Relaxed crystal structures

Na2Ni3O6 (C2/m), relaxed in r2SCAN+rVV10:
{"group": "C2/m", "cell": {"a": 4.911, "b": 8.588, "c": 5.546, "beta": 106.45}, "sites": [["Ni", "2b", 0, 0.5, 0], ["Ni", "4g", 0, 0.1657, 0], ["Na", "4h", 0, 0.6618, 0.5], ["O", "4i", 0.2091, 0, 0.1877], ["O", "8j", 0.2343, 0.322, 0.1864]]}

Ni2O3 (R-3), relaxed in r2SCAN+rVV10:
{"group": "R-3", "cell": {"a": 4.819, "c": 13.226}, "sites": [["Ni", "6c", 0, 0, 0.3543], ["Ni", "6c", 0, 0, 0.1572], ["O", "18f", 0.3116, 0.0128, 0.2463]]}

NiO(OH) (C2/m), relaxed in r2SCAN+rVV10:
{"group": "C2/m", "cell": {"a": 9.035, "b": 2.875, "c": 5.095, "beta": 98.19}, "sites": [["Ni", "2a", 0, 0, 0], ["Ni", "2d", 0, 0.5, 0.5], ["O", "4i", 0.1116, 0.5, 0.2196], ["O", "4i", 0.1059, 0, 0.678], ["H", "4i", 0.2248, 0.5, 0.2746]]}

NiPO4 (Cmcm), relaxed in r2SCAN+rVV10:
{"group": "Cmcm", "cell": {"a": 5.163, "b": 7.508, "c": 6.035}, "sites": [["Ni", "4a", 0, 0, 0], ["P", "4c", 0, 0.3503, 0.25], ["O", "8f", 0, 0.2432, 0.0364], ["O", "8g", 0.245, 0.4735, 0.25]]}

BaNi3O6 (P-31m), relaxed in r2SCAN+rVV10:
{"group": "P-31m", "cell": {"a": 4.89, "c": 6.122}, "sites": [["Ni", "1a", 0, 0, 0], ["Ni", "2c", "1/3", "2/3", 0], ["Ba", "1b", 0, 0, 0.5], ["O", "6k", 0.3554, 0, 0.1641]]}

LiNiO2 (C2/m), relaxed in r2SCAN+rVV10:
{"group": "C2/m", "cell": {"a": 4.827, "b": 2.908, "c": 4.895, "beta": 107.33}, "sites": [["Li", "2a", 0, 0, 0], ["Ni", "2d", 0, 0.5, 0.5], ["O", "4i", 0.2505, 0, 0.725]]}

Ca2Ni3O6 (C2/m), relaxed in r2SCAN+rVV10:
{"group": "C2/m", "cell": {"a": 5.283, "b": 8.853, "c": 5.443, "beta": 109.7}, "sites": [["Ni", "2b", 0, 0.5, 0], ["Ni", "4g", 0, 0.1627, 0], ["Ca", "4h", 0, 0.6746, 0.5], ["O", "4i", 0.2651, 0, 0.1998], ["O", "8j", 0.2221, 0.342, 0.2015]]}

Ni2TeO6 (P-31m), relaxed in r2SCAN+rVV10:
{"group": "P-31m", "cell": {"a": 4.837, "c": 4.261}, "sites": [["Ni", "2c", "1/3", "2/3", 0], ["Te", "1b", 0, 0, 0.5], ["O", "6k", 0.3381, 0, 0.247]]}

Ni3O4(OH)2 (P-1), relaxed in r2SCAN+rVV10:
{"group": "P-1", "cell": {"a": 4.946, "b": 4.965, "c": 4.828, "alpha": 75.74, "beta": 110.42, "gamma": 120.36}, "sites": [["Ni", "1a", 0, 0, 0], ["Ni", "2i", 0.3399, 0.6735, -0.0016], ["O", "2i", 0.3867, -0.0266, 0.2005], ["O", "2i", 0.0729, 0.3356, 0.2283], ["O", "2i", 0.7334, 0.6441, 0.2086], ["H", "2i", 0.1487, 0.348, 0.4523]]}

Zn2Ni3O6 (C2/m), relaxed in r2SCAN+rVV10:
{"group": "C2/m", "cell": {"a": 5.076, "b": 8.661, "c": 5.107, "beta": 109.17}, "sites": [["Ni", "2b", 0, 0.5, 0], ["Ni", "4g", 0, 0.1628, 0], ["Zn", "4h", 0, 0.6715, 0.5], ["O", "4i", 0.2594, 0, 0.2099], ["O", "8j", 0.2219, 0.3244, 0.2295]]}
